Relaxed surfaces of Mg3HgTe4 (P-43m)

Miller indices refer to the conventional cell with roughly a = 6.5 Å. A slab's termination, or an adsorbate's site, needn't be the most stable one. Unless it was free, the lattice is the bulk crystal's, which may come from another functional.

A (110) slab (3 Hg, 9 Mg and 12 Te atoms), relaxed in r2SCAN with the first 8 atoms held:
24
Lattice="6.4921 0 0 0 9.1812 0 0 0 25.832" pbc="T T F"
Mg 0 0 11.751
Te 4.844 2.26 11.751
Hg 0 4.591 11.751
Te 4.844 6.921 11.751
Te 1.648 0 14.01
Mg 3.246 2.295 14.046
Mg 3.246 6.886 14.046
Te 1.648 4.591 14.081
Te 4.725 2.33 6.997
Te 4.725 6.851 6.997
Mg 6.066 4.591 7.743
Hg 6.001 0 7.765
Mg 3.301 2.289 9.379
Mg 3.301 6.893 9.379
Te 1.69 0 9.533
Te 1.706 4.591 9.455
Te 4.885 2.299 16.309
Te 4.885 6.882 16.309
Mg 0.013 4.591 16.405
Hg 0.157 0 16.473
Mg 2.795 2.3 18.09
Mg 2.795 6.881 18.09
Te 1.481 4.591 18.759
Te 1.546 0 18.904

A (331) slab (7 Hg, 21 Mg and 28 Te atoms), relaxed in r2SCAN with the first 24 atoms held:
56
Lattice="9.1812 0 0 4.5906 20.01 0 0 0 23.6575" pbc="T T F"
Te 9.181 12.67 10.139
Te 2.331 2.608 10.162
Te 6.85 2.608 10.162
Te 4.591 12.654 10.208
Mg 4.591 4.213 10.54
Hg 9.181 4.213 10.54
Mg 6.886 14.218 10.54
Mg 11.477 14.218 10.54
Te 9.181 18.989 11.628
Te 2.331 8.927 11.651
Te 6.85 8.927 11.651
Te 4.591 18.973 11.697
Mg 2.295 0.527 12.029
Mg 6.886 0.527 12.029
Mg 4.591 10.532 12.029
Hg 9.181 10.532 12.029
Te 4.591 5.298 13.118
Te 6.85 15.246 13.141
Te 11.512 15.246 13.141
Te 9.181 5.282 13.187
Mg 2.295 6.846 13.519
Mg 6.886 6.846 13.519
Mg 4.591 16.851 13.519
Hg 9.181 16.851 13.519
Te 4.591 19.846 6.949
Te 2.25 9.765 7.037
Te 6.931 9.765 7.037
Te 9.181 19.814 7.112
Mg 2.268 0.822 8.025
Mg 6.913 0.822 8.025
Hg 4.591 10.775 8.031
Mg 9.181 10.902 8.018
Te 9.181 6.164 8.572
Te 6.977 16.094 8.571
Te 11.385 16.094 8.571
Hg 4.591 17.503 8.555
Te 4.591 6.291 8.817
Mg 2.251 7.712 8.946
Mg 6.93 7.712 8.946
Mg 9.181 17.714 8.933
Mg 9.181 2.852 14.3
Mg 6.861 12.894 14.403
Mg 11.501 12.894 14.403
Hg 4.591 2.962 14.476
Te 2.283 1.447 14.806
Te 6.898 1.447 14.806
Te 4.591 11.444 14.777
Te 9.181 11.626 14.984
Mg 9.181 9.019 15.75
Mg 6.902 18.853 15.784
Mg 11.46 18.853 15.784
Hg 4.591 8.793 15.899
Te 2.21 7.515 16.248
Te 6.972 7.515 16.248
Te 4.591 17.535 16.248
Te 9.181 17.514 16.334

A (310) slab (5 Hg, 15 Mg and 20 Te atoms), relaxed in r2SCAN with the first 24 atoms held:
40
Lattice="6.4921 0 0 0 20.5298 0 0 0 27.6644" pbc="T T F"
Mg 3.246 5.132 11.266
Te 4.844 10.297 11.282
Mg 3.246 15.397 11.266
Te 4.844 20.498 11.25
Hg 0 2.053 12.292
Te 1.648 7.17 12.324
Mg 0 12.318 12.292
Te 1.648 17.466 12.261
Te 4.844 4.138 13.335
Mg 3.246 9.238 13.319
Te 4.844 14.339 13.303
Mg 3.246 19.503 13.319
Mg 0 6.159 14.345
Te 1.648 11.307 14.314
Hg 0 16.424 14.345
Te 1.648 1.011 14.377
Mg 3.246 3.079 15.372
Te 4.844 8.18 15.356
Mg 3.246 13.344 15.372
Te 4.844 18.509 15.388
Mg 0 0 16.398
Te 1.648 5.148 16.367
Hg 0 10.265 16.398
Te 1.648 15.382 16.43
Te 1.441 19.7 8.219
Te 4.929 16.307 9.249
Mg 3.266 18.321 9.56
Mg 2.645 1.03 9.785
Te 1.44 3.375 10.112
Mg 6.465 18.374 10.167
Te 1.426 13.579 10.293
Mg 3.142 12.19 11.731
Hg 6.339 3.463 17.168
Mg 3.171 17.537 17.431
Te 4.479 1.649 17.523
Te 4.717 12.179 17.557
Mg 5.962 14.505 17.888
Te 1.782 19.752 18.478
Hg 6.396 18.039 19.144
Te 4.538 16.216 19.55

A (110) slab (6 Hg, 18 Mg and 24 Te atoms), relaxed in r2SCAN:
48
Lattice="9.1812 0 0 0 12.9842 0 0 0 28.1627" pbc="T T F"
Te 0 11.402 6.871
Te 4.591 11.364 7.109
Mg 2.239 10.3 7.865
Mg 6.943 10.3 7.865
Hg 0 0.358 8.986
Te 2.381 1.771 9.224
Te 6.801 1.771 9.224
Mg 4.591 0.095 9.323
Te 2.295 8.027 9.515
Te 6.887 8.027 9.515
Mg 4.591 6.69 10.178
Hg 0 6.632 10.314
Te 4.591 11.235 11.601
Te 0 11.287 11.564
Mg 2.311 2.945 11.666
Mg 6.87 2.945 11.666
Te 4.591 4.614 11.883
Mg 2.248 9.707 11.879
Mg 6.933 9.707 11.879
Te 0 4.564 12.066
Mg 0 12.804 13.861
Hg 4.591 12.799 13.933
Te 2.258 1.486 14.076
Te 6.923 1.486 14.076
Te 2.258 7.978 14.087
Te 6.923 7.978 14.087
Hg 4.591 6.307 14.229
Mg 0 6.312 14.302
Te 0 11.056 16.097
Mg 2.248 3.215 16.283
Mg 6.933 3.215 16.283
Te 4.591 11.106 16.28
Mg 2.311 9.437 16.497
Mg 6.87 9.437 16.497
Te 4.591 4.743 16.562
Te 0 4.795 16.599
Hg 0 0.14 17.849
Mg 4.591 0.198 17.985
Te 2.295 1.535 18.648
Te 6.887 1.535 18.648
Mg 4.591 6.587 18.84
Te 2.381 8.263 18.939
Te 6.801 8.263 18.939
Hg 0 6.85 19.177
Mg 2.239 3.808 20.297
Mg 6.943 3.808 20.297
Te 4.591 4.872 21.053
Te 0 4.91 21.292
